Relaxed crystal structures

Sr2Ge2Bi (Cmmm), relaxed in r2SCAN:
{"group": "Cmmm", "cell": {"a": 4.245, "b": 14.972, "c": 4.562}, "sites": [["Sr", "4i", 0, 0.1291, 0], ["Ge", "4j", 0, 0.2975, 0.5], ["Bi", "2c", 0.5, 0, 0.5]]}

Sr2Ge2Bi (P4/mbm), relaxed in r2SCAN:
{"group": "P4/mbm", "cell": {"a": 7.881, "c": 4.651}, "sites": [["Sr", "4h", 0.1798, 0.6798, 0.5], ["Ge", "4g", 0.3878, 0.8878, 0], ["Bi", "2a", 0, 0, 0]]}

Ac2TlGe2 (P4/mbm), relaxed in r2SCAN:
{"group": "P4/mbm", "cell": {"a": 8.144, "c": 4.522}, "sites": [["Ac", "4g", 0.182, 0.682, 0], ["Tl", "2b", 0, 0, 0.5], ["Ge", "4h", 0.39, 0.89, 0.5]]}

La2AlGe2 (C2/c), relaxed in r2SCAN:
{"group": "C2/c", "cell": {"a": 10.604, "b": 5.965, "c": 8.025, "beta": 104.54}, "sites": [["La", "8f", 0.1468, 0.1268, 0.1472], ["Al", "4e", 0, 0.6448, 0.25], ["Ge", "8f", 0.1329, 0.3733, 0.4975]]}

La2AlGe2 (Immm), relaxed in r2SCAN:
{"group": "Immm", "cell": {"a": 9.424, "b": 6.082, "c": 4.293}, "sites": [["La", "4f", 0.2079, 0.5, 0], ["Al", "2a", 0, 0, 0], ["Ge", "4h", 0, 0.2736, 0.5]]}
